Relaxed point defects in Ta2AlC (P63/mmc)

Each is one defect in a periodic cell, named by the atoms that it adds and removes. Nearby atoms may have rearranged, and its site needn't be the most stable one. Unless it was free, the lattice is the bulk crystal's, which may come from another functional.

One Al vacancy (Al23C24Ta48), relaxed in r2SCAN:
95
Lattice="-9.224 -5.3255 0 9.224 -5.3255 0 0 0 13.9324" pbc="T T T"
C -6.163 -5.318 0.018
C -3.074 -5.324 0.006
C 0 -5.341 0.018
C 3.074 -5.324 0.006
C 6.163 -5.318 0.018
C -4.611 -2.664 0.006
C -1.539 -2.663 0.006
C 1.539 -2.663 0.006
C 4.611 -2.664 0.006
Ta -1.531 -9.76 1.246
Ta 1.531 -9.76 1.246
Ta 0 -7.108 1.246
Ta -3.069 -7.104 1.258
Ta 3.069 -7.104 1.258
Ta -4.606 -4.439 1.262
Ta -1.539 -4.432 1.262
Ta 1.539 -4.432 1.262
Ta 4.606 -4.439 1.262
Ta -3.079 -1.78 1.262
Ta 0 -1.768 1.258
Ta 3.079 -1.78 1.262
Al -2.992 -8.892 3.483
Al 2.992 -8.892 3.483
Al -1.482 -6.276 3.483
Al 1.482 -6.276 3.483
Al -4.598 -6.221 3.483
Al 4.598 -6.221 3.483
Al -7.714 -6.134 3.483
Al 7.714 -6.134 3.483
Al -3.075 -3.55 3.483
Al 3.075 -3.55 3.483
Al 0 -3.535 3.483
Ta -1.531 -9.76 5.72
Ta 1.531 -9.76 5.72
Ta -3.069 -7.104 5.708
Ta 0 -7.108 5.72
Ta 3.069 -7.104 5.708
Ta -4.606 -4.439 5.704
Ta -1.539 -4.432 5.704
Ta 1.539 -4.432 5.704
Ta 4.606 -4.439 5.704
Ta -3.079 -1.78 5.704
Ta 0 -1.768 5.708
Ta 3.079 -1.78 5.704
C -6.163 -5.318 6.949
C 0 -5.341 6.949
C 6.163 -5.318 6.949
C -1.542 -7.986 6.971
C 1.542 -7.986 6.971
C -3.074 -5.324 6.96
C 3.074 -5.324 6.96
C -4.611 -2.664 6.96
C -1.539 -2.663 6.96
C 1.539 -2.663 6.96
C 4.611 -2.664 6.96
C 0 -0.005 6.971
Ta 0 -8.876 8.22
Ta -4.617 -6.21 8.212
Ta -1.54 -6.212 8.22
Ta 1.54 -6.212 8.22
Ta 4.617 -6.21 8.212
Ta -3.075 -3.55 8.219
Ta 0 -3.556 8.212
Ta 3.075 -3.55 8.219
Ta -6.147 -3.549 8.22
Ta 6.147 -3.549 8.22
Ta -1.537 -0.89 8.22
Ta 1.537 -0.89 8.22
Al -6.143 -7.102 10.449
Al -3.084 -7.095 10.449
Al 0 -7.101 10.449
Al 3.084 -7.095 10.449
Al 6.143 -7.102 10.449
Al -7.687 -4.438 10.449
Al -4.608 -4.443 10.449
Al -1.535 -4.432 10.449
Al 1.535 -4.432 10.449
Al 4.608 -4.443 10.449
Al 7.687 -4.438 10.449
Al 0 -1.786 10.449
Ta 0 -8.876 12.679
Ta -4.617 -6.21 12.687
Ta -1.54 -6.212 12.678
Ta 1.54 -6.212 12.678
Ta 4.617 -6.21 12.687
Ta -3.075 -3.55 12.68
Ta 0 -3.556 12.687
Ta 3.075 -3.55 12.68
Ta -6.147 -3.549 12.678
Ta 6.147 -3.549 12.678
Ta -1.537 -0.89 12.678
Ta 1.537 -0.89 12.678
C -1.542 -7.986 13.927
C 1.542 -7.986 13.927
C 0 -0.005 13.927
